Relaxed structures: Fm-3m CaF2(111) on P21/m PbTi3O7(001)

2 cells of CaF2(111) on 1 of PbTi3O7(001), with [10-1] along [010]; the film is strained by −0.8% and −0.9% in the plane and +0.9% along its normal. The learned potential PET-MAD placed the film on the substrate, for up to three pairs of terminations. DFT then relaxed up to 6 Å on each side of the interface, with the rest of the substrate held and the rest of the film rigid, and the same atoms of each slab alone.

The interface (12 Ca, 24 F, 28 O, 4 Pb and 12 Ti atoms), relaxed in r2SCAN+rVV10:
80
Lattice="3.8079 0 0 0 6.5848 0 0 0 53.76" pbc="T T F"
O 2.854 1.172 7.281
Pb 0.947 2.668 7.534
O 2.854 4.562 8.44
Ti 2.851 6.394 8.487
O 0.948 6.572 8.777
O 0.948 2.515 9.845
O 2.852 0.556 10.303
Ti 0.949 0.778 10.57
Pb 2.853 3.824 10.691
O 0.948 5.472 11.293
O 0.949 1.133 12.465
Ti 0.952 5.727 13.086
O 0.952 3.81 13.374
O 2.856 5.806 13.49
Ti 0.952 2.176 14.054
O 2.856 1.917 14.516
O 0.952 0.093 14.964
Ti 2.856 6.419 15.426
O 0.952 2.789 15.99
O 2.856 4.785 16.106
Ti 2.856 2.868 16.394
O 2.856 0.895 17.018
O 2.856 3.151 18.192
Pb 0.952 4.875 18.443
Ti 2.856 1.275 18.974
O 0.952 1.482 19.261
O 2.856 6.071 19.462
O 0.952 4.048 20.631
O 2.856 2.053 20.832
Ti 0.952 2.26 21.119
Pb 2.856 5.244 21.65
O 0.952 0.384 21.901
O 0.952 2.633 23.073
Ti 0.952 0.648 23.71
O 0.952 5.314 23.962
O 2.856 0.701 24.12
Ti 0.951 3.689 24.63
O 2.856 3.541 25.082
O 0.952 1.566 25.56
Ti 2.856 1.218 26.101
O 0.952 4.278 26.599
Ti 2.851 4.264 26.899
O 2.857 6.218 26.851
O 2.856 2.463 27.473
F 2.853 4.553 28.909
F 0.95 1.064 29.198
Ca 2.854 2.155 29.779
Ca 0.949 5.574 29.915
F 0.949 3.385 30.574
F 2.853 6.546 30.706
F 2.853 2.223 32.166
F 0.949 5.519 32.239
Ca 2.853 0.034 33.023
Ca 0.949 3.317 32.973
F 0.949 1.139 33.796
F 2.853 4.407 33.791
F 2.853 0.032 35.355
F 0.949 3.324 35.355
Ca 0.949 1.127 36.153
Ca 2.853 4.42 36.153
F 2.853 2.223 36.95
F 0.949 5.515 36.95
F 0.949 1.129 38.516
F 2.853 4.422 38.516
Ca 2.853 2.225 39.315
Ca 0.949 5.517 39.315
F 2.853 0.028 40.112
F 0.949 3.32 40.112
F 2.853 2.226 41.681
F 0.949 5.518 41.681
Ca 2.85 0.03 42.485
Ca 0.946 3.322 42.485
F 0.95 1.126 43.282
F 2.854 4.419 43.282
F 2.859 0.033 44.824
F 0.955 3.325 44.824
Ca 0.953 1.127 45.629
Ca 2.857 4.42 45.629
F 2.859 2.227 46.454
F 0.955 5.519 46.454

The slab of P21/m PbTi3O7(001) alone (28 O, 4 Pb and 12 Ti atoms), relaxed in r2SCAN+rVV10:
44
Lattice="3.8079 0 0 0 6.5848 0 0 0 33.6" pbc="T T F"
O 2.854 1.172 6.706
Pb 0.947 2.668 6.959
O 2.854 4.562 7.866
Ti 2.851 6.394 7.912
O 0.948 6.572 8.203
O 0.948 2.515 9.27
O 2.852 0.556 9.729
Ti 0.949 0.778 9.996
Pb 2.853 3.824 10.117
O 0.948 5.472 10.719
O 0.949 1.133 11.89
Ti 0.952 5.727 12.511
O 0.952 3.81 12.8
O 2.856 5.806 12.915
Ti 0.952 2.176 13.48
O 2.856 1.917 13.941
O 0.952 0.093 14.39
Ti 2.856 6.419 14.851
O 0.952 2.789 15.416
O 2.856 4.785 15.531
Ti 2.856 2.868 15.82
O 2.856 0.895 16.444
O 2.856 3.151 17.618
Pb 0.952 4.875 17.868
Ti 2.856 1.275 18.399
O 0.952 1.482 18.686
O 2.856 6.071 18.888
O 0.952 4.048 20.056
O 2.856 2.053 20.258
Ti 0.952 2.26 20.545
Pb 2.856 5.244 21.076
O 0.952 0.384 21.326
O 0.952 2.599 22.495
Ti 0.954 0.656 23.152
O 0.952 5.309 23.296
O 2.855 0.681 23.625
Ti 0.952 3.71 24.005
O 2.856 3.565 24.425
O 0.952 1.567 25.031
Ti 2.856 1.233 25.616
O 0.952 4.348 25.89
Ti 2.855 4.28 26.189
O 2.856 6.254 26.407
O 2.856 2.629 26.904

The strained slab of Fm-3m CaF2(111) alone (12 Ca and 24 F atoms), relaxed in r2SCAN+rVV10:
36
Lattice="3.8079 0 0 0 6.5848 0 0 0 30.72" pbc="T T F"
F 0.95 1.132 6.663
F 2.854 4.424 6.663
Ca 2.854 2.229 7.475
Ca 0.949 5.522 7.475
F 2.854 0.034 8.277
F 0.95 3.327 8.277
F 2.853 2.231 9.819
F 0.949 5.523 9.82
Ca 2.853 0.035 10.621
Ca 0.949 3.328 10.62
F 0.949 1.133 11.418
F 2.853 4.425 11.418
F 2.852 0.037 12.98
F 0.948 3.33 12.98
Ca 0.948 1.133 13.778
Ca 2.852 4.425 13.778
F 2.852 2.228 14.576
F 0.948 5.521 14.576
F 0.948 1.135 16.142
F 2.852 4.427 16.142
Ca 2.852 2.23 16.94
Ca 0.948 5.523 16.94
F 2.852 0.034 17.738
F 0.948 3.326 17.738
F 2.852 2.231 19.307
F 0.948 5.524 19.307
Ca 2.849 0.036 20.11
Ca 0.945 3.328 20.11
F 0.949 1.132 20.907
F 2.853 4.424 20.907
F 2.857 0.038 22.449
F 0.954 3.331 22.449
Ca 0.952 1.133 23.255
Ca 2.856 4.425 23.255
F 2.858 2.232 24.08
F 0.954 5.525 24.08

The interface (12 Ca, 24 F, 28 O, 4 Pb and 12 Ti atoms), relaxed in r2SCAN+rVV10:
80
Lattice="3.8079 0 0 0 6.5848 0 0 0 53.76" pbc="T T F"
O 0.955 0.889 7.128
O 0.955 3.872 7.607
Ti 0.956 5.826 7.855
O 2.858 5.766 8.148
Ti 0.956 2.302 8.405
O 2.858 1.983 8.987
O 0.954 6.561 9.614
Ti 2.859 6.417 10.024
O 0.954 2.863 10.405
O 2.86 4.82 10.737
Ti 2.854 2.895 10.871
O 2.855 0.94 11.534
O 2.856 3.151 12.694
Pb 0.952 4.875 12.944
Ti 2.856 1.275 13.476
O 0.952 1.482 13.763
O 2.856 6.071 13.964
O 0.952 4.048 15.133
O 2.856 2.053 15.334
Ti 0.952 2.26 15.621
Pb 2.856 5.244 16.152
O 0.952 0.384 16.403
O 0.952 2.64 17.576
Ti 0.952 0.667 18.201
O 0.952 5.335 18.489
O 2.856 0.746 18.605
Ti 0.952 3.701 19.169
O 2.856 3.442 19.63
O 0.952 1.618 20.079
Ti 2.856 1.359 20.54
O 0.952 4.314 21.105
O 2.856 6.31 21.221
Ti 2.856 4.393 21.509
O 2.865 2.41 22.13
O 2.85 4.651 23.307
Pb 0.933 6.289 23.821
Ti 2.872 2.765 24.046
O 0.963 2.964 24.34
O 2.832 1.006 24.683
O 2.879 3.571 25.822
O 1.002 5.596 26.135
Ti 0.965 3.724 26.151
Pb 2.642 0.659 26.98
O 1.015 2.424 27.397
F 1.042 0.2 29.169
F 2.936 3.793 29.182
Ca 1.025 2.595 29.829
Ca 2.949 5.81 30.15
F 2.936 1.474 30.694
F 1.039 4.723 30.881
F 1.032 2.527 32.33
F 2.941 5.857 32.409
Ca 2.937 1.47 33.133
Ca 1.035 4.724 33.188
F 1.034 0.358 33.956
F 2.938 3.641 33.958
F 2.937 1.448 35.517
F 1.034 4.741 35.517
Ca 1.034 0.353 36.316
Ca 2.938 3.645 36.316
F 1.033 2.55 37.113
F 2.937 5.842 37.113
F 1.034 0.351 38.679
F 2.937 3.643 38.679
Ca 1.034 2.548 39.477
Ca 2.938 5.84 39.477
F 2.937 1.452 40.275
F 1.033 4.745 40.275
F 1.034 2.547 41.844
F 2.938 5.839 41.844
Ca 2.935 1.45 42.648
Ca 1.031 4.742 42.648
F 1.035 0.354 43.445
F 2.938 3.646 43.445
F 2.943 1.447 44.986
F 1.039 4.74 44.986
Ca 1.038 0.353 45.792
Ca 2.942 3.645 45.792
F 1.04 2.546 46.617
F 2.944 5.838 46.617

The slab of P21/m PbTi3O7(001) alone (28 O, 4 Pb and 12 Ti atoms), relaxed in r2SCAN+rVV10:
44
Lattice="3.8079 0 0 0 6.5848 0 0 0 33.6" pbc="T T F"
O 0.955 0.889 6.705
O 0.955 3.872 7.184
Ti 0.956 5.826 7.431
O 2.858 5.766 7.724
Ti 0.956 2.302 7.982
O 2.858 1.983 8.564
O 0.954 6.561 9.191
Ti 2.859 6.417 9.6
O 0.954 2.863 9.982
O 2.86 4.82 10.313
Ti 2.854 2.895 10.447
O 2.855 0.94 11.111
O 2.856 3.151 12.271
Pb 0.952 4.875 12.521
Ti 2.856 1.275 13.052
O 0.952 1.482 13.339
O 2.856 6.071 13.541
O 0.952 4.048 14.709
O 2.856 2.053 14.911
Ti 0.952 2.26 15.198
Pb 2.856 5.244 15.729
O 0.952 0.384 15.979
O 0.952 2.64 17.153
Ti 0.952 0.667 17.777
O 0.952 5.335 18.066
O 2.856 0.746 18.181
Ti 0.952 3.701 18.746
O 2.856 3.442 19.207
O 0.952 1.618 19.656
Ti 2.856 1.359 20.117
O 0.952 4.314 20.682
O 2.856 6.31 20.797
Ti 2.856 4.393 21.086
O 2.856 2.402 21.711
O 2.856 4.649 22.886
Pb 0.952 6.287 23.479
Ti 2.856 2.762 23.604
O 0.952 2.982 23.877
O 2.856 1.024 24.33
O 2.856 3.549 25.402
Ti 0.951 3.722 25.686
O 0.952 5.562 25.732
Pb 2.854 0.849 26.635
O 0.952 2.339 26.878
